Relaxed point defects in Mg4HgS5 (R3m)

Each is one defect in a periodic cell, named by the atoms that it adds and removes. Nearby atoms may have rearranged, and its site needn't be the most stable one. Unless it was free, the lattice is the bulk crystal's, which may come from another functional.

One S vacancy (Hg7Mg28S34, charge +2), loosely relaxed in r2SCAN:
69
Lattice="-8.088 -7.0044 0 2.022 -10.5066 0 0 -2.3348 16.4773" pbc="T T T"
Mg -4.055 -14.03 0.048
Mg -4.016 -7.004 0.05
Mg -2.036 -3.483 0.045
Mg -2.018 -10.485 0.053
Mg 2.004 -10.514 0.051
Mg 0.019 -7.018 0.054
Mg -6.068 -10.502 0.589
S -6.062 -15.186 0.786
S -4.023 -11.69 0.804
S -0.007 -11.67 0.781
S -2.01 -8.166 0.788
S -6.058 -8.14 0.808
S -4.044 -4.671 0.769
S -0.026 -4.68 0.806
Mg 0.014 -11.671 3.249
Mg -4.041 -4.671 3.239
Mg -6.072 -15.166 3.253
Mg -4.005 -11.701 3.293
Mg -2.026 -8.185 3.254
Mg -6.061 -8.12 3.295
Mg -0.042 -4.697 3.293
S -4.044 -16.309 4.028
S -1.99 -12.855 4.018
S -6.067 -12.828 4.012
S -4.055 -9.351 4.001
S 0.003 -9.338 4.002
S -2.046 -5.86 4.029
S 0.019 -2.343 3.988
Mg 0.002 -9.333 6.44
Mg 0.009 -2.339 6.435
Mg -4.043 -16.334 6.468
Mg -6.068 -12.839 6.466
Mg -2.016 -12.848 6.456
Mg -4.047 -9.342 6.452
Mg -2.03 -5.844 6.47
S -6.069 -17.517 7.227
S -2.014 -10.508 7.228
S -2.011 -3.5 7.236
S -4.042 -14.002 7.262
S -6.065 -10.505 7.262
S -4.05 -7.011 7.251
S 0 -7.005 7.262
Mg -6.089 -17.536 9.64
Mg -1.989 -10.516 9.642
Mg -4.009 -14.032 9.682
Mg -6.064 -10.466 9.686
Mg -4.044 -7.005 9.672
Mg -0.038 -7.019 9.685
Mg -2.022 -3.472 9.65
S -6.068 -15.177 10.423
S -4.041 -11.679 10.429
S 0.007 -4.669 10.443
S -1.992 -15.179 10.462
S 0.004 -11.673 10.524
S -2.038 -8.196 10.463
S -6.075 -8.145 10.463
Hg -6.081 -15.655 12.817
Hg -3.609 -11.469 12.822
Hg -0.422 -4.425 12.844
Hg -2.019 -15.199 12.963
Hg -2.079 -8.181 12.963
Hg -6.012 -8.129 12.96
Hg 0.042 -11.651 13.088
S -4.046 -16.298 14.05
S -2.01 -5.875 14.049
S -2.015 -12.88 14.057
S -4.083 -9.38 14.055
S -8.008 -9.345 14.057
S -0.025 -9.275 14.059

One S vacancy (Hg7Mg28S34, charge -2), relaxed in r2SCAN:
69
Lattice="-8.088 -7.0044 0 2.022 -10.5066 0 0 -2.3348 16.4773" pbc="T T T"
Mg -6.193 -10.437 0.016
S -6.077 -15.173 0.74
S -0.033 -11.69 0.734
S -4.104 -11.628 0.671
S -2.009 -8.143 0.723
S -4.079 -4.697 0.735
S -6.076 -8.11 0.832
S -0.058 -4.7 0.845
Mg -4.072 -11.656 3.146
Mg -6.081 -15.165 3.184
Mg -0.02 -11.669 3.176
Mg -2.035 -8.156 3.176
Mg -4.071 -4.671 3.18
Mg -6.083 -8.153 3.256
Mg -0.034 -4.679 3.265
S -4.064 -16.324 4.024
S -6.069 -12.834 4.008
S -2.049 -12.832 3.969
S -4.048 -9.336 4.004
S -0.013 -9.33 3.984
S -2.066 -5.839 4.033
S -0.029 -2.329 4.02
Mg -4.047 -16.34 6.489
Mg -6.07 -12.835 6.489
Mg -2.016 -12.837 6.455
Mg -4.051 -9.342 6.487
Mg 0.007 -9.319 6.462
Mg -2.046 -5.83 6.505
Mg -0.022 -2.341 6.489
S -6.069 -17.514 7.229
S -4.032 -14.005 7.215
S -6.081 -10.497 7.24
S -2.007 -10.498 7.213
S -0.015 -6.993 7.242
S -4.058 -7.01 7.281
S -2.035 -3.499 7.279
Mg -6.045 -17.512 9.731
Mg -4.041 -13.996 9.715
Mg -2.014 -10.505 9.714
Mg -6.115 -10.54 9.764
Mg -4.051 -7.001 9.793
Mg 0.01 -6.946 9.768
Mg -1.949 -3.545 9.818
S -6.064 -15.185 10.359
S -4.031 -11.655 10.356
S 0.014 -11.662 10.443
S -2.016 -15.161 10.486
S -6.064 -8.183 10.493
S -2.017 -8.185 10.474
S 0.026 -4.686 10.575
Hg -5.847 -14.542 13.035
Hg -4.422 -12.271 13.018
Hg 0.179 -11.408 13.045
Hg -1.865 -15.061 13.148
Hg -2.183 -8.357 13.099
Hg -6.105 -8.191 13.167
S -1.94 -12.658 13.93
S -4.146 -9.714 13.922
S 0.213 -9.034 13.928
S -4.016 -16.327 13.951
S -2.006 -5.978 13.961
S -0.069 -2.435 13.953
Hg -7.433 -12.094 14.244
Mg -2.025 -12.812 16.339
Mg -4.065 -9.368 16.345
Mg -4.062 -16.344 16.356
Mg 0.022 -9.307 16.351
Mg -2.051 -5.871 16.37
Mg -0.024 -2.339 16.364

One S vacancy (Hg7Mg28S34, charge -1, atomic moments summing to 0.6 μB), relaxed in r2SCAN:
69
Lattice="-8.088 -7.0044 0 2.022 -10.5066 0 0 -2.3348 16.4773" pbc="T T T"
S -0.045 -11.675 0.749
S -4.123 -11.622 0.66
S -6.093 -8.166 0.735
S -2.02 -8.14 0.734
S -4.084 -4.685 0.734
S -0.025 -4.656 0.745
S -6.082 -15.169 0.757
Mg -4.079 -11.655 3.147
Mg -6.083 -15.172 3.209
Mg -0.027 -11.665 3.202
Mg -6.083 -8.18 3.198
Mg -2.031 -8.154 3.195
Mg -4.065 -4.671 3.192
Mg -0.009 -4.657 3.205
S -6.076 -12.832 4.005
S -2.057 -12.835 3.984
S -4.052 -9.335 3.997
S -0.018 -9.33 4.018
S -6.081 -5.845 4
S -2.034 -5.822 4.012
S -0.022 -2.325 4.014
Mg -4.046 -16.35 6.471
Mg -6.071 -12.835 6.484
Mg -2.018 -12.845 6.469
Mg -4.055 -9.347 6.48
Mg -0.009 -9.325 6.495
Mg -2.025 -5.827 6.489
Mg -0.009 -2.328 6.49
S -4.039 -14.014 7.24
S -6.069 -17.5 7.268
S -6.079 -10.503 7.277
S -2.027 -10.512 7.258
S -4.045 -7.009 7.266
S -0.005 -6.992 7.285
S -2.017 -3.5 7.295
Mg -4.034 -14.007 9.726
Mg -6.049 -17.481 9.76
Mg -6.101 -10.544 9.781
Mg -2.034 -10.528 9.75
Mg -4.035 -7.011 9.76
Mg 0.02 -6.964 9.792
Mg -1.943 -3.545 9.814
S -6.048 -15.155 10.493
S -1.999 -15.175 10.486
S -4.052 -11.686 10.475
S 0.02 -11.672 10.464
S -6.061 -8.177 10.488
S -2.012 -8.194 10.489
S 0.038 -4.694 10.673
Hg 0.13 -11.547 13.046
Hg -1.853 -15.106 13.103
Hg -5.885 -14.545 13.14
Hg -4.461 -12.139 13.123
Hg -2.092 -8.369 13.096
Hg -6.102 -8.125 13.101
Hg 0.588 -5.045 13.591
S -2.011 -12.707 13.948
S -4.137 -9.612 13.93
S 0.225 -9.145 13.943
S -4.037 -16.275 13.962
S -1.952 -5.96 13.978
S -0.001 -2.453 13.99
Mg -6.175 -12.789 16.334
Mg -4.072 -16.333 16.383
Mg -2.042 -12.811 16.373
Mg 1.98 -12.829 16.407
Mg -4.065 -9.354 16.365
Mg 0.009 -9.318 16.373
Mg -2.069 -5.844 16.394

One Mg vacancy (Hg7Mg27S35, charge -2), loosely relaxed in r2SCAN:
69
Lattice="-8.088 -7.0044 0 2.022 -10.5066 0 0 -2.3348 16.4773" pbc="T T T"
Mg -4.088 -14.032 0.01
Mg -6.069 -10.455 0.015
Mg -1.979 -10.528 0.014
Mg -4.089 -7.043 0.005
Mg 0.058 -7.02 0.009
Mg -2.038 -3.443 0.008
S -6.061 -15.118 0.763
S -4.045 -11.672 0.751
S -0.053 -11.699 0.763
S -6.018 -8.201 0.763
S -2.01 -8.158 0.753
S -4.042 -4.683 0.753
S -0.015 -4.664 0.754
Mg -6.066 -15.185 3.122
Mg 0.004 -11.673 3.122
Mg -6.07 -8.17 3.122
Mg -4.045 -11.677 3.184
Mg -2.019 -8.184 3.183
Mg -4.056 -4.668 3.183
Mg 0.008 -4.664 3.184
S -6.066 -12.841 4.022
S -2.025 -12.846 4.023
S -4.039 -9.343 4.022
S -0.002 -9.34 4.018
S -6.062 -5.838 4.017
S -2.021 -5.839 4.005
S 0.001 -2.339 4.015
Mg -4.047 -16.344 6.442
Mg -0.002 -9.341 6.442
Mg -2.022 -5.839 6.443
Mg 0.001 -2.334 6.438
Mg -6.066 -12.841 6.451
Mg -2.026 -12.844 6.451
Mg -4.043 -9.34 6.451
S -6.067 -17.512 7.261
S -4.045 -14.011 7.271
S -6.065 -10.506 7.264
S -2.022 -10.509 7.27
S -4.042 -7.002 7.264
S -0.001 -7.005 7.266
S -2.02 -3.505 7.259
Mg -6.067 -17.512 9.722
Mg -4.045 -14.009 9.735
Mg -6.069 -10.506 9.726
Mg -2.028 -10.511 9.734
Mg -4.043 -6.996 9.731
Mg 0.004 -7.003 9.733
Mg -2.018 -3.505 9.723
S -6.065 -15.181 10.477
S -2.018 -15.171 10.478
S -4.049 -11.674 10.481
S 0 -11.676 10.467
S -6.064 -8.169 10.466
S -2.022 -8.172 10.461
S 0.002 -4.669 10.477
Hg -6.061 -15.199 13.094
Hg -2.001 -15.164 13.097
Hg 0.142 -11.757 13.066
Hg -4.064 -11.672 13.101
Hg -6.21 -8.257 13.065
Hg -2.02 -8.171 13.061
Hg 0.009 -4.489 13.088
S -4.019 -16.369 14.002
S -6.099 -12.855 14.007
S -2.009 -12.815 14.006
S -0.014 -9.367 14.003
S -4.06 -9.315 13.998
S -1.983 -5.837 14.001
S -0.001 -2.322 14.238

One Mg vacancy (Hg7Mg27S35, charge -1, atomic moments summing to 0.7 μB), relaxed in r2SCAN:
69
Lattice="-8.088 -7.0044 0 2.022 -10.5066 0 0 -2.3348 16.4773" pbc="T T T"
Mg -4.062 -14.054 0.004
Mg -6.061 -10.453 0.03
Mg -1.999 -10.523 0.016
Mg -4.081 -7.042 0.025
Mg 0.036 -7.027 0.009
Mg -2.007 -3.452 0.008
S -4.048 -11.698 0.743
S -4.019 -4.675 0.747
S -6.064 -15.132 0.762
S -0.051 -11.687 0.759
S -6.031 -8.186 0.753
S -2.013 -8.168 0.755
S 0.001 -4.675 0.752
Mg 0.016 -11.666 3.147
Mg -6.066 -8.17 3.126
Mg -6.064 -15.199 3.153
Mg -4.042 -11.681 3.192
Mg -2.022 -8.184 3.197
Mg -4.047 -4.667 3.193
Mg 0.009 -4.668 3.196
S -6.063 -12.851 4.01
S -2.015 -12.841 4.011
S -4.041 -9.349 4.014
S -0.002 -9.339 4.02
S -6.055 -5.84 4.011
S -2.019 -5.84 4.005
S 0.006 -2.34 4.007
Mg -4.045 -16.345 6.441
Mg -6.065 -12.843 6.446
Mg -2.022 -12.842 6.446
Mg -4.043 -9.342 6.448
Mg -2.025 -5.839 6.448
Mg 0.001 -2.333 6.436
Mg -0.001 -9.339 6.452
S -6.065 -17.512 7.266
S -4.043 -14.01 7.266
S -6.067 -10.508 7.262
S -2.021 -10.51 7.272
S -4.046 -7.006 7.268
S 0 -7 7.269
S -2.019 -3.504 7.262
Mg -6.07 -17.512 9.718
Mg -4.044 -14.007 9.722
Mg -6.068 -10.505 9.714
Mg -2.025 -10.511 9.727
Mg -4.051 -7.001 9.725
Mg 0.004 -6.997 9.726
Mg -2.021 -3.502 9.716
S -6.066 -15.177 10.481
S -2.021 -15.174 10.482
S -4.049 -11.672 10.484
S 0 -11.677 10.49
S -6.073 -8.174 10.491
S -2.022 -8.169 10.466
S 0.002 -4.661 10.497
Hg -2.02 -8.167 13.032
Hg -6.075 -15.175 13.065
Hg -2.013 -15.178 13.069
Hg 0.134 -11.768 13.061
Hg -4.06 -11.656 13.07
Hg -6.216 -8.278 13.062
Hg 0.018 -4.469 13.072
S -4.045 -16.377 13.989
S -6.098 -12.833 14.011
S -2.024 -12.826 14.001
S -0.017 -9.364 13.996
S -4.06 -9.301 14.006
S -1.979 -5.821 13.993
S -0.021 -2.308 14.301

One interstitial S atom (Hg7Mg28S36, charge -2), loosely relaxed in r2SCAN:
71
Lattice="-8.088 -7.0044 0 2.022 -10.5066 0 0 -2.3348 16.4773" pbc="T T T"
Mg -4.083 -14.056 0.044
Mg -2.009 -3.502 0.041
Mg -2.029 -10.469 0.084
S -6.033 -8.157 0.72
S -6.101 -15.217 0.82
S -4.05 -11.706 0.769
S -0.004 -11.67 0.818
S -2.013 -8.12 0.818
S -4.043 -4.677 0.779
S 0.017 -4.668 0.772
Mg -4.059 -11.767 3.224
Mg -5.97 -8.124 3.183
Mg -4.044 -4.671 3.236
Mg -0.056 -4.613 3.222
Mg -6.067 -15.199 3.284
Mg -0.009 -11.68 3.289
Mg -2.016 -8.128 3.284
S -6.161 -12.832 3.925
S -4.005 -9.429 3.9
S 0.088 -2.25 3.902
S -0.012 -9.341 4.045
S -6.037 -5.819 4.043
S -2.021 -12.876 4.052
S -2.043 -5.799 4.058
Mg -6.427 -12.751 6.374
Mg -3.947 -9.683 6.356
Mg -7.805 -9.068 6.357
Mg -0.004 -9.337 6.507
Mg -3.841 -16.178 6.587
Mg -1.98 -13.095 6.591
Mg -2.262 -5.72 6.593
S -4.082 -7.452 7.046
S -4.438 -13.771 7.068
S -1.587 -3.282 7.051
S -5.964 -17.316 7.247
S -6.053 -10.509 7.21
S -1.915 -10.688 7.25
S -0.224 -7.007 7.256
S -4.03 -4.65 8.07
Mg -3.86 -14.12 9.517
Mg -4.047 -6.788 9.506
Mg -2.201 -3.609 9.507
Mg -6.067 -10.512 9.643
Mg -6.076 -17.53 9.676
Mg -2.039 -10.499 9.681
Mg 0.015 -7.001 9.683
S -6.018 -15.171 10.409
S -4.043 -11.732 10.401
S -0.021 -11.727 10.409
S -6.025 -8.148 10.388
S -2.058 -8.134 10.398
S -0.046 -4.647 10.402
S -2.026 -15.182 10.978
Hg -6.048 -15.17 12.931
Hg -4.023 -11.731 12.917
Hg -0.005 -11.704 12.932
Hg -6.039 -8.15 12.902
Hg -2.032 -8.157 12.918
Hg -0.037 -4.66 12.922
Hg -2.034 -15.173 13.411
S -6.072 -12.837 13.989
S -4.04 -9.355 13.964
S 0 -9.346 13.986
S 0.009 -2.336 13.994
S -4.15 -16.418 14.122
S -1.932 -5.896 14.119
S -2.018 -12.732 14.152
Mg -6.055 -12.842 16.435
Mg -4.018 -9.326 16.401
Mg 0.009 -9.336 16.435
Mg -0.007 -2.352 16.441

One interstitial S atom (Hg7Mg28S36, charge -1, atomic moments summing to 0.6 μB), loosely relaxed in r2SCAN:
71
Lattice="-8.088 -7.0044 0 2.022 -10.5066 0 0 -2.3348 16.4773" pbc="T T T"
Mg -4.087 -14.054 0.034
Mg -2.001 -3.51 0.032
Mg -2.029 -10.455 0.06
S -4.041 -11.699 0.743
S -6.043 -8.159 0.703
S -6.101 -15.218 0.795
S -0.014 -11.673 0.783
S -2.016 -8.117 0.8
S -4.044 -4.671 0.766
S 0.021 -4.674 0.756
Mg -4.051 -11.744 3.196
Mg -0.017 -11.679 3.248
Mg -6 -8.138 3.157
Mg -4.044 -4.671 3.221
Mg -0.044 -4.636 3.201
Mg -6.073 -15.204 3.251
Mg -2.016 -8.132 3.256
S -6.133 -12.84 3.911
S -4.019 -9.405 3.891
S 0.06 -2.275 3.889
S -2.025 -12.865 4.029
S -0.014 -9.345 4.021
S -6.049 -5.833 4.011
S -2.035 -5.808 4.04
Mg -6.298 -12.787 6.346
Mg -3.984 -9.563 6.332
Mg 0.181 -2.162 6.327
Mg -3.932 -16.258 6.526
Mg -2.002 -12.996 6.55
Mg -0.008 -9.341 6.473
Mg -2.164 -5.766 6.555
S -4.305 -13.857 7.06
S -4.066 -7.304 7.054
S -1.735 -3.35 7.054
S -6.009 -17.402 7.225
S -1.966 -10.615 7.229
S -6.061 -10.51 7.181
S -0.129 -7.007 7.234
S -2.002 -15.162 8.531
Mg -3.937 -14.079 9.608
Mg -6.066 -10.51 9.62
Mg -4.044 -6.879 9.604
Mg -2.115 -3.557 9.608
Mg -6.072 -17.526 9.66
Mg -2.037 -10.497 9.662
Mg 0.016 -7.001 9.667
S -6.034 -15.179 10.404
S -4.046 -11.708 10.39
S -0.016 -11.698 10.402
S -6.043 -8.163 10.384
S -2.036 -8.146 10.396
S -0.018 -4.656 10.399
S -2.025 -15.188 11.09
Hg -6.056 -15.15 12.932
Hg -4.055 -11.716 12.909
Hg 0.035 -11.673 12.926
Hg -6.025 -8.18 12.903
Hg -2.029 -8.185 12.921
Hg -0.023 -4.642 12.924
Hg -2.031 -15.149 13.652
S -6.074 -12.833 13.982
S -4.034 -9.356 13.965
S 0.009 -9.335 13.979
S 0.013 -2.331 13.985
S -4.151 -16.423 14.091
S -2.013 -12.696 14.11
S -1.922 -5.903 14.09
Mg -6.054 -12.843 16.434
Mg -4.026 -9.323 16.409
Mg 0.008 -9.338 16.431
Mg -0.012 -2.354 16.436

One interstitial Mg atom (Hg7Mg29S35, charge +2), relaxed in r2SCAN:
71
Lattice="-8.088 -7.0044 0 2.022 -10.5066 0 0 -2.3348 16.4773" pbc="T T T"
Mg -4.043 -13.995 0.08
Mg -6.08 -10.51 0.078
Mg -2.156 -10.425 0.067
Mg -4.048 -7.004 0.08
Mg 0.008 -7.011 0.08
Mg -7.957 -6.932 0.068
Mg -2.028 -3.655 0.071
S -0.002 -11.674 0.648
S -6.058 -15.156 0.821
S -4.067 -11.675 0.823
S -6.044 -8.187 0.822
S -2.023 -8.141 0.819
S -4.07 -4.683 0.822
S 0.011 -4.686 0.825
Mg -0.001 -11.675 3.249
Mg -6.059 -15.17 3.282
Mg -4.053 -11.673 3.286
Mg -6.059 -8.172 3.286
Mg -2.03 -8.163 3.284
Mg -4.049 -4.678 3.286
Mg 0.001 -4.679 3.288
S -6.066 -12.843 4.039
S -2.009 -12.836 3.998
S 0.001 -9.352 3.988
S -4.042 -9.341 4.033
S -6.068 -5.84 4.034
S -2.023 -5.833 4.039
S -0.013 -2.329 3.998
Mg 0 -9.346 6.442
Mg -4.046 -16.34 6.473
Mg -6.067 -12.843 6.476
Mg -2.012 -12.839 6.453
Mg -4.046 -9.339 6.472
Mg -2.024 -5.835 6.481
Mg -0.011 -2.332 6.453
S -6.069 -17.511 7.247
S -6.075 -10.503 7.246
S -2.018 -10.506 7.243
S 0 -7.016 7.248
S -4.034 -14.001 7.251
S -4.047 -7.005 7.258
S -2.021 -3.5 7.272
Mg -6.07 -17.505 9.669
Mg -4.044 -14.008 9.672
Mg -6.057 -10.516 9.664
Mg -2.017 -10.493 9.662
Mg -4.062 -7.011 9.674
Mg 0.003 -7.013 9.669
Mg -2.022 -3.498 9.699
S 0.005 -4.676 10.449
S -6.063 -15.175 10.456
S -2.025 -15.182 10.455
S -4.027 -11.672 10.459
S -0.002 -11.666 10.46
S -6.081 -8.186 10.46
S -2.029 -8.159 10.461
Hg -2.254 -15.28 12.914
Hg -6.062 -15.165 12.942
Hg -4.155 -11.561 12.929
Hg 0.033 -11.42 12.921
Hg -2.034 -8.324 12.928
Hg -5.927 -8.108 12.927
Hg 0.208 -4.827 12.906
S -1.996 -12.847 14.041
S -2.033 -5.813 14.046
S -0.014 -2.365 14.044
S -4.127 -16.394 14.091
S -5.973 -12.877 14.089
S -4.042 -9.327 14.083
S 0.002 -9.242 14.091
Mg 0.001 -14.011 14.653

One interstitial Mg atom (Hg7Mg29S35, charge +1, atomic moments summing to 0.6 μB), relaxed in r2SCAN:
71
Lattice="-8.088 -7.0044 0 2.022 -10.5066 0 0 -2.3348 16.4773" pbc="T T T"
Mg -4.048 -13.995 0.058
Mg -6.078 -10.513 0.059
Mg -2.159 -10.422 0.07
Mg -4.046 -7.002 0.057
Mg 0.01 -7.005 0.059
Mg -7.952 -6.931 0.069
Mg -2.029 -3.659 0.071
S -0.002 -11.673 0.66
S -6.06 -15.153 0.838
S -4.069 -11.678 0.843
S -6.038 -8.189 0.836
S -2.021 -8.134 0.834
S -4.076 -4.683 0.837
S 0.014 -4.684 0.845
Mg -0.002 -11.675 3.228
Mg -6.061 -15.169 3.284
Mg -4.053 -11.674 3.289
Mg -6.059 -8.171 3.285
Mg -2.029 -8.16 3.283
Mg -4.05 -4.678 3.285
Mg 0.001 -4.677 3.291
S -6.066 -12.843 4.047
S -2.007 -12.836 4.001
S -0.001 -9.354 3.99
S -4.041 -9.34 4.038
S -6.069 -5.839 4.041
S -2.024 -5.832 4.046
S -0.015 -2.326 4.001
Mg 0.001 -9.348 6.443
Mg -4.044 -16.341 6.48
Mg -6.067 -12.844 6.483
Mg -2.01 -12.839 6.457
Mg -4.047 -9.339 6.476
Mg -2.023 -5.837 6.487
Mg -0.012 -2.33 6.457
S -6.068 -17.51 7.237
S -4.033 -14.002 7.239
S -6.075 -10.503 7.233
S -2.018 -10.506 7.231
S 0 -7.019 7.236
S -4.047 -7.006 7.251
S -2.02 -3.501 7.259
Mg -6.067 -17.509 9.672
Mg -4.039 -14.011 9.673
Mg -6.058 -10.519 9.665
Mg -2.012 -10.498 9.663
Mg -4.056 -7.013 9.68
Mg 0.008 -7.016 9.671
Mg -2.018 -3.504 9.7
S -6.057 -15.178 10.433
S -2.022 -15.184 10.43
S -4.025 -11.675 10.426
S 0.003 -11.67 10.429
S -6.076 -8.189 10.432
S -2.023 -8.164 10.43
S 0.01 -4.682 10.426
Hg -2.259 -15.262 12.934
Hg -6.062 -15.159 12.948
Hg -4.134 -11.563 12.931
Hg 0.021 -11.427 12.937
Hg -2.038 -8.279 12.935
Hg -5.963 -8.137 12.935
Hg 0.189 -4.823 12.931
S -4.142 -16.413 14.094
S -5.956 -12.881 14.093
S -2.006 -12.837 14.077
S -4.037 -9.322 14.083
S 0.002 -9.22 14.094
S -2.042 -5.824 14.078
S -0.004 -2.366 14.077
Mg -0.003 -14.009 14.631

One interstitial Hg atom (Hg8Mg28S35, charge +2), loosely relaxed in r2SCAN:
71
Lattice="-8.088 -7.0044 0 2.022 -10.5066 0 0 -2.3348 16.4773" pbc="T T T"
Mg -2.02 -10.579 0.125
Mg -6.054 -10.536 0.079
Mg 0.007 -7.058 0.091
Mg -4.038 -7.026 0.065
Mg -0.001 -0.07 0.123
Mg -4.164 -14.069 0.217
Mg -1.912 -3.574 0.222
S -4.049 -11.716 0.816
S -0.002 -11.734 0.829
S -6.041 -8.204 0.8
S -2.028 -8.221 0.78
S -4.049 -4.674 0.792
S -6.128 -15.276 0.897
S 0.079 -4.75 0.878
Mg -6.084 -15.232 3.343
Mg -4.05 -11.697 3.282
Mg 0.006 -11.708 3.288
Mg -6.046 -8.204 3.262
Mg -2.021 -8.211 3.255
Mg -4.051 -4.701 3.277
Mg 0.017 -4.717 3.32
S -6.053 -12.884 4.046
S -2.023 -12.871 4.007
S -4.035 -9.368 4.043
S -6.056 -5.881 4.044
S -2.03 -5.877 4.015
S 0.021 -2.364 4.011
S -0.023 -9.386 4.06
Mg -2.022 -12.854 6.434
Mg 0.03 -2.348 6.438
Mg -4.044 -16.387 6.479
Mg -6.087 -12.855 6.465
Mg -4.034 -9.364 6.48
Mg -0.011 -9.382 6.489
Mg -2.034 -5.881 6.452
S -4.052 -14.025 7.192
S -2.004 -3.52 7.176
S -6.066 -17.544 7.285
S -6.057 -10.526 7.278
S -2.027 -10.546 7.297
S -4.043 -7.031 7.315
S -0.012 -7.037 7.253
Mg -4.123 -13.972 9.573
Mg -1.948 -3.489 9.564
Mg -6.071 -17.568 9.702
Mg -6.049 -10.535 9.696
Mg -2.03 -10.541 9.715
Mg -4.053 -7.117 9.735
Mg -0.017 -7.059 9.663
S -2.027 -15.159 10.271
S -6.057 -15.209 10.427
S -0.005 -4.715 10.422
S -4.045 -11.706 10.536
S -0.007 -11.721 10.507
S -6.084 -8.214 10.525
S -2.011 -8.211 10.511
Hg -2.047 -14.07 12.346
Hg -6.085 -14.823 12.844
Hg -0.008 -4.49 12.862
Hg 0.156 -11.465 13.013
Hg -1.839 -8.366 12.999
Hg -6.216 -8.248 13.027
Hg -4.221 -11.424 13.069
S -6.129 -12.72 14.076
S -2.039 -12.569 14.102
S 0.207 -9.24 14.098
S -4.029 -9.145 14.07
S -0.08 -2.367 14.127
S -4.363 -16.388 14.192
S -1.722 -5.967 14.211
Hg -4.048 -5.844 14.18

One interstitial Hg atom (Hg8Mg28S35, charge +1, atomic moments summing to 0.7 μB), relaxed in r2SCAN:
71
Lattice="-8.088 -7.0044 0 2.022 -10.5066 0 0 -2.3348 16.4773" pbc="T T T"
Mg -6.046 -10.52 0.047
Mg -4.036 -7.006 0.033
Mg -2.022 -10.505 0.094
Mg 0.001 -7.031 0.061
Mg -0.009 -0.04 0.083
Mg -4.162 -14.071 0.254
Mg -1.925 -3.554 0.252
S -4.037 -11.698 0.811
S -0.013 -11.7 0.832
S -6.047 -8.18 0.783
S -2.031 -8.161 0.828
S -4.05 -4.674 0.845
S -6.152 -15.264 0.934
S 0.091 -4.726 0.895
Mg -6.044 -8.179 3.234
Mg -4.047 -11.683 3.267
Mg 0 -11.676 3.283
Mg -2.023 -8.175 3.276
Mg -4.045 -4.691 3.306
Mg 0.026 -4.688 3.322
Mg -6.099 -15.217 3.36
S -2.022 -12.852 4.015
S -4.041 -9.356 4.029
S -6.063 -5.864 4.046
S -2.014 -5.846 4.046
S 0.023 -2.326 4.002
S -6.053 -12.862 4.051
S -0.035 -9.365 4.093
Mg 0.044 -2.295 6.431
Mg -4.029 -16.351 6.483
Mg -6.103 -12.828 6.47
Mg -2.016 -12.846 6.45
Mg -4.038 -9.37 6.465
Mg -0.013 -9.351 6.521
Mg -2.026 -5.845 6.484
S -4.074 -13.987 7.167
S -4.037 -7.045 7.247
S -1.968 -3.474 7.153
S -6.054 -17.497 7.283
S -6.069 -10.503 7.273
S -2.028 -10.532 7.286
S -0.01 -7.01 7.29
Mg -4.094 -13.941 9.572
Mg -1.948 -3.44 9.564
Mg -6.058 -17.486 9.713
Mg -6.058 -10.499 9.704
Mg -2.027 -10.512 9.713
Mg -4.032 -7.029 9.68
Mg 0.006 -7.011 9.719
S -2.003 -15.119 10.019
S -0.009 -4.665 10.449
S -6.031 -15.15 10.473
S -4.05 -11.659 10.503
S 0.017 -11.661 10.473
S -6.064 -8.161 10.475
S -2.015 -8.176 10.489
Hg -2.181 -14.332 12.422
Hg -6.249 -8.407 12.943
Hg -0.128 -4.688 12.933
Hg -5.917 -14.961 12.973
Hg 0.103 -11.589 12.995
Hg -1.836 -8.493 12.966
Hg -4.137 -11.521 13.057
S -4.051 -9.175 14.042
S -6.095 -12.745 14.059
S -2.019 -12.48 14.144
S 0.212 -9.311 14.074
Hg -4.076 -5.961 14.133
S -0.1 -2.461 14.096
S -4.432 -16.618 14.292
S -1.713 -6.139 14.298

S in place of one Mg atom (Hg7Mg27S36, charge +2), relaxed in r2SCAN:
70
Lattice="-8.088 -7.0044 0 2.022 -10.5066 0 0 -2.3348 16.4773" pbc="T T T"
Mg -4.009 -14.021 0.004
Mg -6.065 -10.572 0.017
S 1.946 -10.553 0.011
Mg -4.027 -6.974 0.018
Mg -0.048 -6.982 0.021
Mg -2.008 -3.55 0
S -6.082 -15.081 0.806
S -4.038 -11.703 0.77
S -0.043 -11.668 0.783
S -5.99 -8.241 0.802
S -2.034 -8.169 0.781
S -4.03 -4.66 0.782
S -0.007 -4.665 0.79
Mg -4.035 -11.676 3.239
Mg -6.057 -15.171 3.289
Mg 0.027 -11.65 3.313
Mg -6.062 -8.17 3.288
Mg -2.023 -8.162 3.253
Mg -4.034 -4.666 3.251
Mg 0 -4.668 3.259
S -6.057 -12.831 3.999
S -2 -12.831 3.985
S -4.036 -9.346 3.998
S 0.005 -9.322 4.014
S -6.056 -5.834 4.006
S -2.019 -5.832 4.01
S 0.007 -2.333 4.022
Mg -6.066 -12.833 6.448
Mg -2.015 -12.838 6.441
Mg -4.044 -9.349 6.446
Mg -4.046 -16.347 6.457
Mg 0.004 -9.329 6.463
Mg -2.03 -5.83 6.453
Mg -0.002 -2.333 6.476
S -4.04 -14.005 7.218
S -2.014 -10.505 7.235
S -4.045 -7.016 7.232
S -0.004 -6.992 7.234
S -6.067 -17.509 7.266
S -6.067 -10.505 7.258
S -2.024 -3.498 7.264
Mg -4.049 -14.01 9.642
Mg -6.078 -17.49 9.695
Mg -6.053 -10.531 9.684
Mg -2.013 -10.493 9.658
Mg -4.042 -7.034 9.651
Mg -0.035 -7.004 9.653
Mg -2.059 -3.513 9.694
S -6.083 -15.151 10.427
S -2.051 -15.207 10.434
S -4.025 -11.681 10.433
S 0.004 -11.683 10.479
S -6.086 -8.19 10.456
S -2.028 -8.176 10.495
S -0.013 -4.66 10.463
Hg -2.117 -15.203 12.922
Hg -6.034 -15.129 12.911
Hg -4.057 -11.702 12.921
Hg -0.371 -11.457 12.917
Hg -5.704 -8.017 12.88
Hg -0.037 -5.09 12.89
Hg -2 -8.171 13.034
S -4.111 -16.376 14.031
S -2.049 -12.901 14.017
S -6.057 -12.819 14.037
S -4.03 -9.396 14.042
S 0.062 -9.308 14.044
S -2.1 -5.808 14.036
S -0.087 -2.39 14.574
Mg -2.093 -12.79 16.458
